Relaxed structures from a DFT study of Re on Al's site in AlN (P63mc)

They can include metastable forms and reference structures, such as a clean host or a free molecule. Learned potentials proposed many of the starting structures, and made any amorphous part.

A periodic cell (Al149N150Re, charge +2, net moment 2 μB), relaxed in HSE06:
300
Lattice="15.5237 0 0 -7.7618 13.4439 0 0 0 14.9044" pbc="T T T"
Al -0.001 1.798 0
Al 3.109 1.796 -0.001
Al -4.654 9.857 0
Al 4.652 9.857 0
Al 7.761 9.857 0.017
Al -6.208 12.549 0.017
Al 6.207 12.549 0.017
Al -3.1 12.55 -0.001
N -0.001 1.796 1.9
N 3.106 1.795 1.897
N 6.21 1.793 1.895
N 9.313 1.793 1.895
N 12.416 1.794 1.897
N -1.553 4.482 1.896
N 1.552 4.482 1.896
N 4.657 4.481 1.894
N 7.761 4.481 1.895
N 10.865 4.481 1.894
N -3.105 7.17 1.896
N -0.001 7.17 1.895
N 3.104 7.17 1.896
N 6.209 7.167 1.897
N 9.314 7.167 1.897
N -4.655 9.857 1.9
N -1.552 9.859 1.896
N 1.551 9.859 1.896
N 4.653 9.857 1.9
N 7.761 9.862 1.931
N -6.212 12.547 1.931
N -3.103 12.549 1.897
N -0.001 12.549 1.895
N 3.101 12.549 1.897
N 6.211 12.547 1.931
Al 1.555 0.915 2.472
Al 4.661 0.899 2.478
Al 7.761 0.897 2.478
Al 10.861 0.899 2.478
Al 13.967 0.915 2.472
Al -0.001 3.594 2.479
Al 3.106 3.591 2.477
Al 6.21 3.585 2.478
Al 9.313 3.585 2.478
Al 12.417 3.591 2.477
Al -1.551 6.275 2.479
Al 1.55 6.275 2.479
Al 4.653 6.27 2.477
Al 7.761 6.268 2.478
Al 10.87 6.27 2.477
Al -3.097 8.958 2.479
Al -0.001 8.961 2.479
Al 3.096 8.958 2.479
Al 6.195 8.951 2.472
Al 9.327 8.951 2.472
Al -4.64 11.646 2.472
Al 4.639 11.646 2.472
Al -1.548 11.65 2.477
Al 1.546 11.65 2.477
Al 7.761 11.652 2.486
N 1.554 0.911 4.38
N 4.657 0.897 4.379
N 7.761 0.896 4.378
N 10.865 0.897 4.379
N 13.969 0.911 4.38
N -0.001 3.589 4.381
N 3.104 3.589 4.377
N 6.209 3.585 4.378
N 9.314 3.585 4.378
N 12.418 3.589 4.377
N -1.552 6.275 4.379
N 1.551 6.275 4.379
N 4.653 6.272 4.377
N 7.761 6.273 4.379
N 10.869 6.272 4.377
N -3.102 8.961 4.381
N -0.001 8.962 4.379
N 3.101 8.961 4.381
N 6.198 8.954 4.38
N 9.325 8.954 4.38
N -4.645 11.646 4.38
N -1.55 11.65 4.377
N 1.548 11.65 4.377
N 4.643 11.646 4.38
N 7.761 11.652 4.47
Al 7.761 9.809 4.881
Al -6.166 12.573 4.881
Al 6.165 12.573 4.881
Al -0.001 1.808 4.957
Al 3.118 1.807 4.957
Al 6.213 1.795 4.962
Al 9.309 1.795 4.962
Al 12.405 1.807 4.957
Al -1.555 4.487 4.961
Al 1.553 4.487 4.961
Al 4.658 4.481 4.96
Al 7.761 4.477 4.962
Al 10.864 4.48 4.96
Al -3.102 7.166 4.961
Al -0.001 7.17 4.963
Al 3.101 7.166 4.961
Al 6.204 7.152 4.957
Al 9.319 7.152 4.957
Al -4.644 9.851 4.957
Al -1.548 9.858 4.961
Al 1.547 9.858 4.961
Al 4.643 9.851 4.957
Al -3.087 12.553 4.957
Al -0.001 12.55 4.96
Al 3.085 12.553 4.957
N 7.761 9.801 6.849
N -6.16 12.577 6.849
N 6.159 12.577 6.849
N -0.001 1.791 6.864
N 3.114 1.799 6.859
N 6.211 1.794 6.861
N 9.312 1.794 6.861
N 12.408 1.799 6.859
N -1.555 4.481 6.862
N 1.554 4.481 6.862
N 4.66 4.48 6.86
N 7.761 4.479 6.861
N 10.863 4.48 6.86
N -3.107 7.169 6.862
N -0.001 7.17 6.862
N 3.106 7.169 6.862
N 6.208 7.158 6.859
N 9.314 7.158 6.859
N -4.659 9.86 6.864
N -1.553 9.862 6.862
N 1.551 9.862 6.862
N 4.658 9.86 6.864
N -3.095 12.554 6.859
N -0.001 12.552 6.86
N 3.093 12.554 6.859
Re 7.761 11.652 7.299
Al 7.761 0.899 7.449
Al 6.211 3.584 7.449
Al 9.311 3.584 7.449
Al -1.551 6.275 7.449
Al 1.55 6.275 7.449
Al -0.001 8.961 7.449
Al 4.669 0.904 7.453
Al 10.853 0.904 7.453
Al 1.571 0.981 7.475
Al 13.952 0.981 7.475
Al -0.001 3.606 7.451
Al 3.111 3.599 7.451
Al 12.411 3.599 7.451
Al 4.648 6.261 7.451
Al 7.761 6.259 7.453
Al 10.874 6.261 7.451
Al 6.146 8.904 7.475
Al 9.377 8.904 7.475
Al -3.088 8.953 7.451
Al 3.086 8.953 7.451
Al -4.575 11.626 7.475
Al 4.574 11.626 7.475
Al -1.538 11.651 7.451
Al 1.537 11.651 7.451
N 1.551 0.899 9.349
N 4.655 0.896 9.349
N 7.761 0.896 9.346
N 10.868 0.896 9.349
N 13.971 0.899 9.349
N -0.001 3.583 9.346
N 3.104 3.585 9.347
N 6.208 3.586 9.346
N 9.314 3.586 9.346
N 12.419 3.585 9.347
N -1.553 6.274 9.345
N 1.552 6.274 9.346
N 4.657 6.275 9.347
N 7.761 6.276 9.349
N 10.866 6.275 9.347
N -3.108 8.964 9.346
N -0.001 8.963 9.345
N 3.106 8.964 9.346
N 6.207 8.962 9.349
N 9.316 8.962 9.349
N -4.656 11.65 9.349
N -1.554 11.652 9.347
N 1.552 11.652 9.347
N 4.655 11.65 9.349
N 7.761 11.652 9.271
Al 3.116 1.803 9.947
Al 6.212 1.795 9.937
Al 9.31 1.795 9.937
Al 12.406 1.803 9.947
Al -1.554 4.485 9.937
Al 1.553 4.485 9.937
Al 4.658 4.481 9.938
Al 7.761 4.477 9.937
Al 10.864 4.481 9.938
Al -3.103 7.168 9.937
Al -0.001 7.17 9.935
Al 3.101 7.168 9.937
Al 6.206 7.155 9.947
Al 9.316 7.155 9.947
Al -1.55 9.858 9.937
Al 1.548 9.858 9.937
Al -0.001 12.55 9.938
Al -3.091 12.554 9.947
Al 3.09 12.554 9.947
Al -0.001 1.805 9.953
Al 7.761 9.816 9.95
Al -4.648 9.853 9.953
Al 4.646 9.853 9.953
Al -6.173 12.569 9.95
Al 6.171 12.57 9.95
N -0.001 1.79 11.84
N 3.101 1.79 11.837
N 6.208 1.792 11.832
N 9.314 1.792 11.832
N 12.421 1.79 11.837
N -1.553 4.481 11.832
N 1.551 4.481 11.832
N 4.656 4.482 11.832
N 7.761 4.483 11.832
N 10.866 4.482 11.832
N -3.106 7.171 11.832
N -0.001 7.17 11.831
N 3.105 7.171 11.832
N 6.21 7.174 11.837
N 9.312 7.174 11.837
N -4.66 9.861 11.84
N -1.554 9.859 11.832
N 1.553 9.859 11.832
N 4.659 9.861 11.84
N 7.761 9.87 11.827
N -6.22 12.542 11.827
N -3.11 12.547 11.837
N -0.001 12.548 11.832
N 3.108 12.547 11.837
N 6.218 12.542 11.827
Al 1.552 0.9 12.432
Al 4.66 0.898 12.425
Al 7.761 0.897 12.42
Al 10.863 0.898 12.425
Al 13.971 0.9 12.432
Al -0.001 3.591 12.424
Al 3.104 3.588 12.422
Al 6.209 3.585 12.42
Al 9.313 3.585 12.42
Al 12.419 3.588 12.422
Al -1.552 6.275 12.419
Al 1.551 6.275 12.419
Al 4.654 6.273 12.422
Al 7.761 6.271 12.425
Al 10.869 6.273 12.422
Al -3.101 8.96 12.424
Al -0.001 8.962 12.419
Al 3.099 8.96 12.424
Al 6.206 8.961 12.432
Al 9.316 8.961 12.432
Al -4.655 11.65 12.432
Al -1.551 11.65 12.422
Al 1.549 11.65 12.422
Al 4.654 11.65 12.432
Al 7.761 11.652 12.446
N 1.551 0.891 14.328
N 4.657 0.897 14.319
N 7.761 0.896 14.316
N 10.866 0.897 14.319
N 13.971 0.891 14.327
N -0.001 3.585 14.318
N 3.103 3.585 14.317
N 6.209 3.585 14.316
N 9.314 3.585 14.316
N 12.419 3.585 14.317
N -1.553 6.274 14.316
N 1.552 6.274 14.316
N 4.656 6.275 14.317
N 7.761 6.274 14.319
N 10.866 6.275 14.317
N -3.106 8.963 14.318
N -0.001 8.963 14.316
N 3.105 8.963 14.318
N 6.213 8.966 14.328
N 9.309 8.966 14.327
N -4.663 11.654 14.328
N -1.554 11.651 14.317
N 1.552 11.651 14.317
N 4.661 11.654 14.327
N 7.761 11.652 14.339
Al 6.211 1.794 14.902
Al 9.311 1.794 14.902
Al 12.414 1.796 14.903
Al -1.553 4.484 14.903
Al 1.552 4.484 14.902
Al 4.657 4.481 14.901
Al 7.761 4.479 14.902
Al 10.865 4.481 14.901
Al -3.104 7.169 14.902
Al -0.001 7.17 14.901
Al 3.102 7.169 14.902
Al 6.208 7.165 14.903
Al 9.314 7.165 14.903
Al -1.551 9.858 14.902
Al 1.55 9.858 14.902
Al -0.001 12.549 14.901
Al 3.099 12.55 14.903

A periodic cell (Al149N150Re, charge +1, net moment 1 μB), relaxed in HSE06:
300
Lattice="15.5237 0 0 -7.7618 13.4439 0 0 0 14.9044" pbc="T T T"
Al 6.21 1.794 -0.001
Al 9.311 1.795 -0.001
Al 7.761 4.481 -0.001
Al -3.104 7.17 -0.001
Al -1.552 9.858 -0.001
Al 1.55 9.858 -0.001
Al 7.761 9.862 0.012
Al -6.212 12.547 0.013
Al 6.21 12.547 0.014
N -0.001 1.797 1.894
N 3.106 1.794 1.895
N 6.209 1.794 1.897
N 9.312 1.794 1.897
N 12.415 1.795 1.894
N -1.553 4.482 1.897
N 1.552 4.482 1.896
N 4.657 4.482 1.895
N 7.761 4.482 1.897
N 10.864 4.482 1.895
N -3.105 7.17 1.896
N -0.001 7.17 1.896
N 3.103 7.17 1.896
N 6.209 7.17 1.895
N 9.313 7.169 1.894
N -4.654 9.857 1.892
N -1.552 9.859 1.896
N 1.551 9.859 1.897
N 4.653 9.857 1.894
N 7.761 9.868 1.927
N -6.216 12.545 1.928
N -3.103 12.55 1.893
N -0.001 12.55 1.895
N 6.214 12.545 1.931
N 3.1 12.55 1.894
Al 1.554 0.911 2.474
Al 4.659 0.898 2.479
Al 7.76 0.897 2.481
Al 10.862 0.899 2.479
Al 13.968 0.914 2.472
Al -0.001 3.591 2.481
Al 3.105 3.589 2.478
Al 6.209 3.586 2.481
Al 9.312 3.586 2.481
Al 12.416 3.59 2.478
Al -1.552 6.275 2.481
Al 1.551 6.275 2.481
Al 4.655 6.272 2.478
Al 7.761 6.273 2.479
Al 10.867 6.273 2.478
Al -3.101 8.96 2.48
Al -0.001 8.962 2.481
Al 3.099 8.96 2.481
Al 6.198 8.956 2.475
Al 9.325 8.955 2.475
Al -4.643 11.645 2.473
Al 4.64 11.645 2.471
Al -1.55 11.651 2.478
Al 1.547 11.651 2.478
Al 7.762 11.652 2.51
N 1.554 0.914 4.373
N 4.657 0.896 4.38
N 7.76 0.897 4.379
N 10.864 0.897 4.38
N 13.965 0.917 4.372
N -0.001 3.587 4.382
N 3.105 3.59 4.377
N 6.208 3.586 4.379
N 9.313 3.587 4.379
N 12.417 3.591 4.377
N -1.552 6.274 4.38
N 1.551 6.274 4.38
N 4.653 6.273 4.377
N 7.761 6.276 4.38
N 10.869 6.273 4.377
N -3.102 8.961 4.381
N 0 8.961 4.38
N 3.101 8.962 4.381
N 6.196 8.955 4.373
N 9.328 8.954 4.371
N -4.64 11.644 4.369
N -1.549 11.649 4.377
N 1.546 11.65 4.377
N 4.636 11.646 4.371
N 7.76 11.655 4.509
Al 7.762 9.796 4.933
Al -6.151 12.58 4.92
Al 6.149 12.582 4.899
Al 0 1.801 4.962
Al 3.114 1.805 4.962
Al 6.211 1.795 4.965
Al 9.309 1.796 4.965
Al 12.405 1.808 4.961
Al -1.554 4.485 4.964
Al 1.553 4.484 4.964
Al 4.658 4.482 4.964
Al 7.761 4.481 4.965
Al 10.864 4.483 4.963
Al -3.103 7.168 4.964
Al 0 7.17 4.965
Al 3.102 7.168 4.964
Al 6.203 7.158 4.963
Al 9.32 7.159 4.963
Al -4.649 9.854 4.964
Al -1.55 9.858 4.964
Al 1.548 9.858 4.964
Al 4.648 9.854 4.963
Al -3.09 12.549 4.962
Al -0.002 12.549 4.963
Al 3.084 12.551 4.961
N 7.773 9.75 6.841
N -6.093 12.591 6.836
N 6.078 12.613 6.836
N 0 1.783 6.865
N 3.116 1.805 6.861
N 6.21 1.795 6.863
N 9.309 1.796 6.863
N 12.401 1.81 6.861
N -1.554 4.479 6.864
N 1.553 4.48 6.864
N 4.659 4.481 6.862
N 7.76 4.481 6.863
N 10.862 4.482 6.862
N -3.104 7.167 6.864
N 0 7.169 6.864
N 3.105 7.168 6.864
N 6.204 7.157 6.861
N 9.32 7.156 6.862
N -4.656 9.857 6.868
N -1.551 9.859 6.865
N 1.552 9.86 6.865
N 4.66 9.86 6.866
N -3.086 12.55 6.862
N -0.003 12.551 6.862
N 3.079 12.553 6.861
Re 7.721 11.706 7.155
Al 1.577 0.949 7.474
Al 4.665 0.9 7.453
Al 7.759 0.899 7.451
Al 10.853 0.903 7.454
Al 13.944 0.975 7.479
Al 0.001 3.595 7.452
Al 3.111 3.595 7.453
Al 6.21 3.586 7.451
Al 9.311 3.587 7.451
Al 12.41 3.6 7.454
Al -1.551 6.274 7.451
Al 1.551 6.274 7.451
Al 4.652 6.266 7.453
Al 7.762 6.267 7.453
Al 10.872 6.266 7.454
Al 6.18 8.922 7.475
Al 9.352 8.919 7.48
Al -3.094 8.955 7.453
Al 0 8.96 7.451
Al 3.095 8.954 7.453
Al -4.587 11.633 7.482
Al -1.54 11.65 7.454
Al 4.57 11.629 7.483
Al 1.534 11.65 7.455
N 4.656 0.896 9.35
N 7.76 0.896 9.349
N -0.001 3.583 9.348
N 3.105 3.585 9.35
N 6.208 3.586 9.348
N 9.313 3.586 9.349
N -1.553 6.273 9.348
N 1.552 6.273 9.348
N 7.761 6.276 9.35
N -3.104 8.962 9.35
N 0 8.962 9.348
N 3.104 8.963 9.349
N 7.759 11.655 9.263
N 1.554 0.903 9.351
N 10.865 0.897 9.351
N 13.966 0.904 9.353
N 12.417 3.586 9.351
N 4.656 6.274 9.35
N 10.866 6.274 9.351
N 6.203 8.96 9.353
N 9.32 8.96 9.359
N -4.651 11.648 9.36
N -1.553 11.651 9.351
N 1.55 11.652 9.351
N 4.647 11.651 9.357
Al 0 1.797 9.947
Al 3.111 1.797 9.945
Al 6.21 1.794 9.937
Al 9.31 1.795 9.937
Al 12.408 1.799 9.948
Al -1.554 4.483 9.938
Al 1.552 4.483 9.937
Al 4.658 4.481 9.938
Al 7.761 4.481 9.936
Al 10.864 4.482 9.939
Al -3.104 7.168 9.938
Al 0 7.17 9.936
Al 3.103 7.169 9.937
Al 6.208 7.164 9.944
Al 9.314 7.164 9.946
Al -1.551 9.858 9.938
Al 1.55 9.858 9.938
Al 4.651 9.855 9.949
Al 7.759 9.859 9.913
Al -0.002 12.55 9.94
Al -6.212 12.551 9.917
Al -3.098 12.551 9.947
Al 3.094 12.553 9.949
Al 6.207 12.55 9.922
Al -4.651 9.855 9.951
N -0.001 1.791 11.839
N 3.103 1.791 11.838
N 6.208 1.793 11.833
N 9.313 1.793 11.833
N 12.418 1.791 11.84
N -1.553 4.481 11.833
N 1.551 4.481 11.833
N 4.656 4.482 11.834
N 7.761 4.482 11.833
N 10.866 4.482 11.835
N -3.105 7.17 11.834
N -0.001 7.17 11.833
N 3.104 7.171 11.833
N 6.209 7.173 11.838
N 9.312 7.172 11.839
N -4.658 9.859 11.842
N -1.553 9.859 11.834
N 1.552 9.859 11.834
N 4.657 9.86 11.841
N 7.761 9.869 11.817
N -6.218 12.543 11.818
N -3.107 12.548 11.84
N -0.001 12.548 11.835
N 3.105 12.549 11.841
N 6.216 12.544 11.82
Al 1.551 0.892 12.422
Al 4.658 0.898 12.423
Al 7.76 0.897 12.421
Al 10.862 0.899 12.424
Al 13.97 0.893 12.423
Al -0.001 3.587 12.422
Al 3.103 3.587 12.421
Al 6.209 3.586 12.42
Al 9.312 3.586 12.421
Al 12.418 3.588 12.422
Al -1.552 6.274 12.42
Al 1.551 6.274 12.42
Al 4.655 6.274 12.421
Al 7.761 6.272 12.423
Al 10.867 6.274 12.422
Al -3.103 8.961 12.423
Al -0.001 8.962 12.42
Al 3.102 8.961 12.422
Al 6.213 8.966 12.421
Al 9.31 8.966 12.42
Al -4.661 11.653 12.421
Al -1.552 11.65 12.422
Al 1.55 11.65 12.423
Al 4.659 11.653 12.423
Al 7.761 11.651 12.428
N 1.551 0.891 14.323
N 4.657 0.898 14.318
N 7.761 0.897 14.317
N 10.864 0.898 14.319
N 13.97 0.891 14.324
N -0.001 3.585 14.318
N 3.103 3.586 14.318
N 6.209 3.586 14.317
N 9.313 3.586 14.317
N 12.419 3.586 14.318
N -1.553 6.274 14.317
N 1.551 6.274 14.317
N 4.656 6.275 14.318
N 7.761 6.274 14.318
N 10.866 6.275 14.318
N -3.105 8.963 14.318
N -0.001 8.962 14.317
N 3.104 8.963 14.318
N 6.214 8.967 14.322
N 9.308 8.967 14.322
N -4.663 11.655 14.323
N -1.553 11.651 14.318
N 1.551 11.651 14.318
N 4.661 11.655 14.324
N 7.761 11.653 14.329
Al -0.001 1.795 14.9
Al 3.106 1.794 14.901
Al 12.415 1.795 14.9
Al -1.553 4.483 14.903
Al 1.552 4.483 14.903
Al 4.657 4.482 14.902
Al 10.865 4.482 14.902
Al -0.001 7.17 14.903
Al 3.103 7.17 14.903
Al 6.209 7.169 14.901
Al 9.313 7.169 14.9
Al -4.656 9.858 14.899
Al 4.655 9.858 14.899
Al -3.103 12.55 14.9
Al -0.001 12.549 14.902
Al 3.101 12.55 14.9

A periodic cell (Al149N150Re), relaxed in HSE06:
300
Lattice="15.5237 0 0 -7.7618 13.4439 0 0 0 14.9044" pbc="T T T"
Al 0.004 1.795 0.001
Al 3.104 1.794 0
Al 6.204 1.795 0.001
Al 9.284 1.839 0.028
Al 12.448 1.839 0.028
Al -1.546 4.492 0.004
Al 1.553 4.481 0
Al 4.655 4.481 0
Al 7.754 4.492 0.004
Al 10.866 4.487 0
Al -3.106 7.171 -0.001
Al -0.006 7.159 0.004
Al 3.104 7.165 0.001
Al 6.214 7.159 0.004
Al 9.314 7.171 -0.001
Al 1.527 9.81 0.028
Al 4.682 9.81 0.028
Al -4.658 9.858 -0.001
Al -1.558 9.856 0
Al 7.766 9.856 0
Al -6.198 12.549 0.004
Al -3.118 12.549 0.004
Al -0.055 12.55 0.028
Al 6.264 12.55 0.028
N 3.104 12.548 1.815
N 0.001 1.794 1.899
N 3.104 1.793 1.898
N 6.207 1.794 1.899
N 9.304 1.802 1.909
N 12.428 1.802 1.909
N -1.551 4.484 1.902
N 1.552 4.481 1.898
N 4.656 4.481 1.898
N 7.76 4.484 1.902
N 10.866 4.483 1.899
N -3.105 7.17 1.898
N -0.002 7.168 1.902
N 3.104 7.168 1.899
N 6.21 7.168 1.902
N 9.313 7.17 1.898
N 1.549 9.846 1.909
N 4.66 9.846 1.909
N -4.658 9.859 1.898
N -1.554 9.858 1.899
N 7.762 9.858 1.899
N -6.207 12.548 1.902
N -3.108 12.548 1.902
N -0.014 12.552 1.909
N 6.222 12.552 1.909
Al 10.866 0.876 2.441
Al 1.569 11.662 2.441
Al 4.639 11.662 2.441
Al 1.553 0.897 2.486
Al 4.655 0.897 2.486
Al 7.758 0.898 2.493
Al 13.974 0.898 2.493
Al 0 3.586 2.486
Al 3.104 3.585 2.485
Al 6.208 3.586 2.486
Al 9.314 3.59 2.493
Al 12.418 3.59 2.493
Al -1.554 6.274 2.488
Al 1.551 6.273 2.486
Al 4.657 6.273 2.486
Al 7.762 6.274 2.488
Al 10.866 6.275 2.484
Al -3.106 8.962 2.484
Al -0.005 8.96 2.493
Al 3.104 8.959 2.493
Al 6.213 8.96 2.493
Al 9.315 8.962 2.484
Al -1.557 11.649 2.493
Al 7.766 11.649 2.493
Al -4.658 11.651 2.488
N 1.552 0.897 4.383
N 4.656 0.897 4.383
N 7.76 0.897 4.388
N 10.866 0.891 4.359
N 13.972 0.897 4.388
N 0 3.585 4.383
N 3.104 3.585 4.382
N 6.208 3.585 4.383
N 9.314 3.587 4.388
N 12.418 3.587 4.388
N -1.553 6.274 4.385
N 1.552 6.273 4.383
N 4.656 6.273 4.383
N 7.762 6.274 4.385
N 10.866 6.275 4.382
N -3.106 8.962 4.382
N -0.002 8.962 4.388
N 3.104 8.961 4.388
N 6.211 8.962 4.388
N 9.314 8.962 4.382
N -4.658 11.651 4.385
N -1.554 11.65 4.388
N 1.556 11.654 4.359
N 4.652 11.654 4.359
N 7.762 11.65 4.388
Al 0 1.793 4.969
Al 3.104 1.793 4.969
Al 6.208 1.793 4.969
Al 9.32 1.789 4.961
Al 12.412 1.789 4.961
Al -1.552 4.481 4.97
Al 1.552 4.481 4.969
Al 4.656 4.481 4.969
Al 7.76 4.481 4.97
Al 10.866 4.484 4.97
Al -3.106 7.171 4.969
Al 0 7.17 4.97
Al 3.104 7.169 4.969
Al 6.208 7.17 4.97
Al 9.314 7.171 4.969
Al -4.658 9.858 4.969
Al -1.555 9.858 4.97
Al 1.552 9.866 4.961
Al 4.656 9.866 4.961
Al 7.763 9.858 4.97
Al -6.21 12.549 4.97
Al -3.106 12.549 4.97
Al 0.006 12.544 4.961
Al 3.104 12.548 4.956
Al 6.202 12.544 4.961
N 0.001 1.793 6.865
N 3.104 1.793 6.866
N 6.208 1.793 6.865
N 9.318 1.791 6.864
N 12.414 1.791 6.864
N -1.552 4.481 6.866
N 1.552 4.481 6.866
N 4.656 4.481 6.866
N 7.76 4.481 6.866
N 10.866 4.484 6.866
N -3.106 7.17 6.867
N 0 7.169 6.866
N 3.104 7.169 6.865
N 6.208 7.169 6.866
N 9.314 7.17 6.867
N -4.658 9.859 6.867
N -1.555 9.858 6.866
N 1.551 9.864 6.864
N 4.657 9.864 6.864
N 7.763 9.858 6.866
N -6.21 12.549 6.866
N -3.106 12.549 6.866
N 0.004 12.545 6.864
N 3.104 12.548 6.862
N 6.205 12.545 6.864
Al 7.761 0.896 7.443
Al 13.971 0.896 7.443
Al 9.314 3.585 7.447
Al 12.418 3.585 7.447
Al -0.001 8.963 7.447
Al 3.104 8.963 7.443
Al 6.209 8.963 7.447
Al -1.553 11.651 7.447
Al 7.761 11.651 7.447
Al 1.552 0.897 7.452
Al 4.656 0.897 7.452
Al 10.866 0.891 7.457
Al 0 3.585 7.452
Al 3.104 3.585 7.453
Al 6.208 3.585 7.452
Al -1.553 6.274 7.451
Al 1.552 6.274 7.452
Al 4.656 6.274 7.452
Al 7.761 6.274 7.451
Al 10.866 6.275 7.453
Al -3.106 8.962 7.453
Al 9.314 8.962 7.453
Al -4.658 11.651 7.451
Al 1.556 11.654 7.457
Al 4.652 11.654 7.457
N 1.552 0.897 9.35
N 4.656 0.897 9.35
N 7.758 0.898 9.339
N 13.974 0.898 9.339
N 0 3.585 9.35
N 6.208 3.585 9.35
N 9.314 3.587 9.344
N 12.418 3.587 9.344
N -1.554 6.274 9.348
N 1.552 6.273 9.35
N 4.656 6.273 9.35
N 7.762 6.274 9.348
N -0.003 8.962 9.344
N 3.104 8.959 9.339
N 6.211 8.962 9.344
N -4.658 11.651 9.348
N -1.555 11.65 9.344
N 7.763 11.65 9.344
N 10.866 0.888 9.367
N 3.104 3.585 9.35
N 10.866 6.274 9.351
N -3.106 8.963 9.351
N 9.314 8.963 9.351
N 1.559 11.656 9.367
N 4.649 11.656 9.367
Al 0 1.793 9.935
Al 3.104 1.793 9.936
Al 6.208 1.793 9.935
Al 9.306 1.797 9.927
Al 12.426 1.797 9.927
Al -1.553 4.482 9.933
Al 1.552 4.481 9.936
Al 4.656 4.481 9.936
Al 7.761 4.482 9.933
Al 10.866 4.481 9.934
Al -3.105 7.17 9.936
Al -0.001 7.169 9.933
Al 3.104 7.169 9.935
Al 6.209 7.169 9.933
Al 9.314 7.17 9.936
Al -4.658 9.859 9.936
Al -1.553 9.859 9.934
Al 1.552 9.85 9.927
Al 4.656 9.85 9.927
Al 7.761 9.859 9.934
Al -6.209 12.548 9.933
Al -3.106 12.548 9.933
Al -0.008 12.553 9.927
Al 6.216 12.553 9.927
Al 3.104 12.548 9.972
N 0 1.793 11.835
N 3.104 1.793 11.834
N 6.208 1.793 11.835
N 9.299 1.803 11.817
N 12.433 1.803 11.817
N -1.55 4.484 11.83
N 1.552 4.481 11.834
N 4.656 4.481 11.834
N 7.758 4.484 11.83
N 10.866 4.481 11.833
N -3.105 7.17 11.834
N -0.001 7.166 11.83
N 3.104 7.169 11.835
N 6.21 7.166 11.83
N 9.313 7.17 11.834
N 1.55 9.841 11.817
N 4.658 9.841 11.817
N -4.658 9.859 11.834
N -1.552 9.859 11.833
N 7.761 9.859 11.833
N -6.206 12.549 11.83
N -3.109 12.549 11.83
N -0.017 12.555 11.817
N 6.225 12.555 11.817
N 3.104 12.548 11.931
Al 1.552 0.896 12.419
Al 4.656 0.896 12.419
Al 7.762 0.896 12.419
Al 13.97 0.896 12.419
Al 10.866 0.953 12.404
Al 0 3.586 12.419
Al 3.104 3.585 12.419
Al 6.209 3.586 12.419
Al 9.308 3.591 12.419
Al 12.423 3.591 12.419
Al -1.553 6.274 12.418
Al 1.551 6.273 12.419
Al 4.657 6.273 12.419
Al 7.761 6.274 12.418
Al 10.866 6.274 12.42
Al -3.106 8.962 12.42
Al -0.004 8.955 12.419
Al 3.104 8.964 12.419
Al 6.212 8.955 12.419
Al 9.314 8.962 12.42
Al 1.502 11.623 12.404
Al 4.706 11.623 12.404
Al -4.658 11.652 12.418
Al -1.561 11.653 12.419
Al 7.769 11.653 12.419
N 1.553 0.897 14.318
N 4.655 0.897 14.318
N 7.764 0.895 14.322
N 13.968 0.895 14.322
N 10.866 1.084 14.282
N 0 3.586 14.318
N 3.104 3.585 14.318
N 6.208 3.586 14.318
N 9.301 3.611 14.316
N 12.431 3.611 14.316
N -1.554 6.275 14.316
N 1.551 6.273 14.318
N 4.657 6.273 14.318
N 7.763 6.275 14.316
N 10.866 6.277 14.318
N -0.017 8.939 14.316
N 6.225 8.939 14.316
N -3.108 8.961 14.318
N 3.104 8.966 14.322
N 9.316 8.961 14.318
N -4.658 11.65 14.316
N -1.581 11.649 14.316
N 1.389 11.558 14.282
N 4.819 11.558 14.282
N 7.789 11.649 14.316
Re 3.104 12.548 14.493
